Relaxed crystal structures

KMg2Cd2P3 (R-3m), relaxed in r2SCAN+rVV10:
{"group": "R-3m", "cell": {"a": 4.314, "c": 35.076}, "sites": [["K", "3a", 0, 0, 0], ["Mg", "6c", 0, 0, 0.4123], ["Cd", "6c", 0, 0, 0.198], ["P", "3b", 0, 0, 0.5], ["P", "6c", 0, 0, 0.2701]]}

KMg4P3 (R-3m), relaxed in r2SCAN+rVV10:
{"group": "R-3m", "cell": {"a": 4.271, "c": 34.958}, "sites": [["K", "3a", 0, 0, 0], ["Mg", "6c", 0, 0, 0.4121], ["Mg", "6c", 0, 0, 0.1973], ["P", "3b", 0, 0, 0.5], ["P", "6c", 0, 0, 0.2679]]}

KMg4As3 (R-3m), relaxed in r2SCAN+rVV10:
{"group": "R-3m", "cell": {"a": 4.393, "c": 35.577}, "sites": [["K", "3a", 0, 0, 0], ["Mg", "6c", 0, 0, 0.4125], ["Mg", "6c", 0, 0, 0.1976], ["As", "3b", 0, 0, 0.5], ["As", "6c", 0, 0, 0.2692]]}

KMg2Zn2P3 (R-3m), relaxed in r2SCAN+rVV10:
{"group": "R-3m", "cell": {"a": 4.043, "c": 35.994}, "sites": [["K", "3a", 0, 0, 0], ["Zn", "6c", 0, 0, 0.4073], ["Mg", "6c", 0, 0, 0.1982], ["P", "3b", 0, 0, 0.5], ["P", "6c", 0, 0, 0.2681]]}

KMg4AsP2 (R-3m), relaxed in r2SCAN+rVV10:
{"group": "R-3m", "cell": {"a": 4.308, "c": 35.253}, "sites": [["K", "3a", 0, 0, 0], ["Mg", "6c", 0, 0, 0.4108], ["Mg", "6c", 0, 0, 0.1985], ["As", "3b", 0, 0, 0.5], ["P", "6c", 0, 0, 0.2686]]}

KMg4BiP2 (R-3m), relaxed in r2SCAN+rVV10:
{"group": "R-3m", "cell": {"a": 4.443, "c": 36.165}, "sites": [["K", "3a", 0, 0, 0], ["Mg", "6c", 0, 0, 0.4067], ["Mg", "6c", 0, 0, 0.203], ["Bi", "3b", 0, 0, 0.5], ["P", "6c", 0, 0, 0.2715]]}

KCa2Mg2As3 (R-3m), relaxed in r2SCAN+rVV10:
{"group": "R-3m", "cell": {"a": 4.468, "c": 36.116}, "sites": [["K", "3a", 0, 0, 0], ["Mg", "6c", 0, 0, 0.4077], ["Ca", "6c", 0, 0, 0.1289], ["As", "3b", 0, 0, 0.5], ["As", "6c", 0, 0, 0.2657]]}

KCa2Cd2P3 (R-3m), relaxed in r2SCAN+rVV10:
{"group": "R-3m", "cell": {"a": 4.364, "c": 35.841}, "sites": [["K", "3a", 0, 0, 0], ["Cd", "6c", 0, 0, 0.4067], ["Ca", "6c", 0, 0, 0.1287], ["P", "3b", 0, 0, 0.5], ["P", "6c", 0, 0, 0.268]]}

KSr2Mg2P3 (R-3m), relaxed in r2SCAN+rVV10:
{"group": "R-3m", "cell": {"a": 4.4, "c": 38.405}, "sites": [["K", "3a", 0, 0, 0], ["Mg", "6c", 0, 0, 0.3993], ["Sr", "6c", 0, 0, 0.1268], ["P", "3b", 0, 0, 0.5], ["P", "6c", 0, 0, 0.2695]]}
